Relaxed structures: Fm-3m Al(110) on C2/m MgV2O6(001)

7 cells of Al(110) on 5 of MgV2O6(001), with [1-1-2] along [110]; the film is strained by +2.7% and −0.4% in the plane and −0.8% along its normal. The learned potential PET-MAD placed the film on the substrate, for up to three pairs of terminations. DFT then relaxed up to 6 Å on each side of the interface, with the rest of the substrate held and the rest of the film rigid, and the same atoms of each slab alone.

The interface (Al63Mg15O90V30), relaxed in r2SCAN+rVV10:
198
Lattice="-1.7344 4.6212 0 -15.6096 -4.6212 0 0 0 44.8" pbc="T T F"
O -13.874 -3.571 7.08
O -12.14 1.05 7.08
O -8.671 1.05 7.08
O -5.202 1.05 7.08
O -1.734 1.05 7.08
V -15.606 -3.336 7.727
V -12.138 -3.336 7.727
V -10.403 1.285 7.727
V -6.934 1.285 7.727
V -3.466 1.285 7.727
O -15.605 -1.784 8.205
O -12.136 -1.784 8.205
O -8.668 -1.784 8.205
O -6.933 2.837 8.205
O -3.464 2.837 8.205
O -15.607 -4.252 9.127
O -13.872 0.369 9.127
O -10.403 0.369 9.127
O -6.934 0.369 9.127
O -3.466 0.369 9.127
Mg -15.613 -0.683 9.89
Mg -12.144 -0.683 9.89
Mg -8.675 -0.683 9.89
Mg -5.206 -0.683 9.89
Mg -3.472 3.938 9.89
O -13.874 -1.818 10.594
O -10.405 -1.818 10.594
O -6.936 -1.818 10.594
O -5.202 2.803 10.594
O -1.733 2.803 10.594
O -15.608 0.354 11.631
O -12.14 0.354 11.631
O -8.671 0.354 11.631
O -5.202 0.354 11.631
O -1.733 0.354 11.631
V -13.873 -2.647 12.038
V -10.405 -2.647 12.038
V -8.67 1.974 12.038
V -5.201 1.974 12.038
V -1.733 1.974 12.038
O -15.61 -2.397 12.583
O -12.141 -2.397 12.583
O -8.672 -2.397 12.583
O -6.938 2.224 12.583
O -3.469 2.224 12.583
O -13.875 -0.957 13.332
O -10.406 -0.958 13.332
O -6.938 -0.957 13.332
O -3.469 -0.958 13.332
O -1.734 3.664 13.332
V -15.61 -0.694 13.865
V -12.141 -0.694 13.865
V -8.672 -0.694 13.865
V -5.203 -0.694 13.865
V -3.469 3.927 13.865
O -13.875 -3.685 14.261
O -12.141 0.936 14.261
O -8.672 0.936 14.261
O -5.203 0.936 14.261
O -1.734 0.936 14.261
O -15.61 -1.525 15.322
O -12.141 -1.525 15.322
O -8.672 -1.525 15.322
O -5.203 -1.525 15.322
O -3.469 3.097 15.322
Mg -13.875 -2.659 15.996
Mg -10.406 -2.659 15.996
Mg -8.672 1.963 15.996
Mg -5.203 1.963 15.996
Mg -1.734 1.963 15.996
O -15.61 -3.792 16.67
O -13.875 0.829 16.67
O -10.406 0.829 16.67
O -6.938 0.829 16.67
O -3.469 0.829 16.67
O -13.875 -1.632 17.731
O -10.406 -1.632 17.731
O -6.938 -1.632 17.731
O -5.203 2.989 17.731
O -1.734 2.989 17.731
V -13.875 -0.001 18.127
V -10.406 -0.001 18.127
V -6.938 -0.001 18.127
V -3.469 -0.001 18.127
V -1.734 4.62 18.127
O -15.61 0.262 18.661
O -12.141 0.262 18.661
O -8.672 0.262 18.661
O -5.203 0.262 18.661
O -1.734 0.262 18.661
O -15.61 -2.92 19.409
O -12.141 -2.92 19.409
O -10.406 1.701 19.409
O -6.938 1.701 19.409
O -3.469 1.701 19.409
V -13.875 -2.648 19.938
V -8.674 1.975 19.943
V -5.203 1.973 19.907
V -1.731 1.967 19.919
V -10.409 -2.655 19.972
O -13.889 -1.029 20.335
O -6.939 -1.024 20.336
O -3.473 -1.015 20.268
O -1.717 3.596 20.293
O -10.401 -1.04 20.392
O -13.864 -3.468 21.413
O -12.153 1.15 21.45
O -8.689 1.169 21.421
O -5.197 1.17 21.377
O -1.72 1.151 21.382
Mg -17.313 -0.021 22.002
Mg -3.452 -0.002 21.959
Mg -6.876 0.053 22.048
Mg -13.962 -0.009 22.089
Mg -10.391 0.091 22.101
O -3.441 3.436 22.615
O -12.252 -1.138 22.694
O -5.148 -1.098 22.723
O -15.61 -1.103 22.82
O -8.585 -1.03 22.821
O -3.472 0.916 23.718
O -15.691 -3.755 23.793
O -6.838 1.008 23.841
V -3.468 2.523 24.009
V -15.756 -2.165 24.14
V -12.146 -2.022 24.089
O -13.966 0.812 24.109
O -10.443 0.99 24.076
V -6.823 2.627 24.136
V -8.535 -1.856 24.258
O -10.431 -1.703 24.679
O -5.062 2.918 24.829
O -13.958 -1.847 24.949
O -6.776 -1.652 24.916
O -1.863 2.804 24.869
Al -10.805 -0.103 25.489
Al -13.541 -0.133 25.562
Al -6.115 -0.828 26.471
Al -14.64 -2.565 26.621
Al -5.11 3.364 26.582
Al -1.766 2.655 26.664
Al -8.616 -0.015 26.83
Al -15.653 -0.21 27.838
Al -3.962 1.087 27.822
Al -1.171 0.29 27.876
Al -6.718 1.612 27.935
Al -10.413 -1.666 28.055
Al -12.982 -0.899 28.074
Al -9.489 2.29 28.058
Al -12.244 -3.266 29.398
Al -14.977 -2.593 29.383
Al -5.784 -0.633 29.358
Al -11.259 0.712 29.42
Al -2.074 2.662 29.408
Al -4.815 3.359 29.38
Al -8.549 0.02 29.503
Al -3.954 1.037 30.746
Al -10.404 -1.617 30.826
Al -13.135 -0.947 30.834
Al -15.861 -0.28 30.764
Al -1.222 0.367 30.76
Al -6.656 1.7 30.767
Al -9.383 2.353 30.823
Al -12.257 -3.259 32.193
Al -14.982 -2.599 32.193
Al -5.815 -0.619 32.193
Al -8.54 0.042 32.193
Al -11.266 0.702 32.193
Al -2.098 2.682 32.193
Al -4.824 3.342 32.193
Al -7.672 -2.27 33.622
Al -10.398 -1.61 33.622
Al -13.123 -0.95 33.622
Al -15.849 -0.289 33.622
Al -1.23 0.371 33.622
Al -3.956 1.031 33.622
Al -6.681 1.691 33.622
Al -12.255 -3.259 34.971
Al -14.98 -2.599 34.971
Al -5.813 -0.619 34.971
Al -8.538 0.041 34.971
Al -11.264 0.702 34.971
Al -2.096 2.682 34.971
Al -4.822 3.342 34.971
Al -7.672 -2.269 36.44
Al -10.398 -1.608 36.44
Al -13.123 -0.948 36.44
Al -15.848 -0.288 36.44
Al -1.23 0.372 36.44
Al -3.955 1.032 36.44
Al -6.681 1.692 36.44
Al -12.256 -3.26 37.722
Al -14.982 -2.6 37.722
Al -5.814 -0.62 37.722
Al -8.54 0.041 37.722
Al -11.265 0.701 37.722
Al -2.098 2.681 37.722
Al -4.823 3.341 37.722

The strained slab of Fm-3m Al(110) alone (Al63), relaxed in r2SCAN+rVV10:
63
Lattice="-1.7344 4.6212 0 -15.6096 -4.6212 0 0 0 25.6" pbc="T T F"
Al -12.207 -3.177 7.179
Al -14.932 -2.516 7.179
Al -5.765 -0.536 7.179
Al -8.49 0.124 7.178
Al -11.216 0.785 7.179
Al -2.048 2.765 7.179
Al -4.774 3.425 7.179
Al -7.623 -2.186 8.498
Al -10.349 -1.526 8.498
Al -13.074 -0.866 8.498
Al -15.8 -0.206 8.498
Al -1.181 0.454 8.498
Al -3.906 1.115 8.498
Al -6.632 1.775 8.498
Al -12.207 -3.176 9.967
Al -14.932 -2.516 9.967
Al -5.765 -0.536 9.967
Al -8.491 0.124 9.966
Al -11.216 0.785 9.966
Al -2.048 2.765 9.967
Al -4.774 3.425 9.967
Al -7.623 -2.186 11.331
Al -10.349 -1.526 11.331
Al -13.074 -0.866 11.331
Al -15.8 -0.206 11.331
Al -1.181 0.454 11.331
Al -3.907 1.115 11.331
Al -6.632 1.775 11.331
Al -12.208 -3.176 12.793
Al -14.933 -2.516 12.793
Al -5.766 -0.536 12.793
Al -8.491 0.124 12.793
Al -11.217 0.785 12.793
Al -2.049 2.765 12.793
Al -4.775 3.425 12.793
Al -7.623 -2.187 14.222
Al -10.348 -1.527 14.222
Al -13.074 -0.867 14.222
Al -15.799 -0.207 14.222
Al -1.181 0.453 14.222
Al -3.906 1.114 14.222
Al -6.632 1.774 14.222
Al -12.206 -3.177 15.571
Al -14.931 -2.516 15.571
Al -5.763 -0.536 15.571
Al -8.489 0.124 15.571
Al -11.214 0.784 15.571
Al -2.047 2.765 15.571
Al -4.772 3.425 15.571
Al -7.623 -2.186 17.039
Al -10.348 -1.526 17.039
Al -13.074 -0.865 17.039
Al -15.799 -0.205 17.039
Al -1.181 0.455 17.039
Al -3.906 1.115 17.039
Al -6.632 1.775 17.039
Al -12.207 -3.178 18.322
Al -14.932 -2.517 18.322
Al -5.765 -0.537 18.322
Al -8.49 0.123 18.322
Al -11.216 0.783 18.322
Al -2.048 2.764 18.322
Al -4.774 3.424 18.322
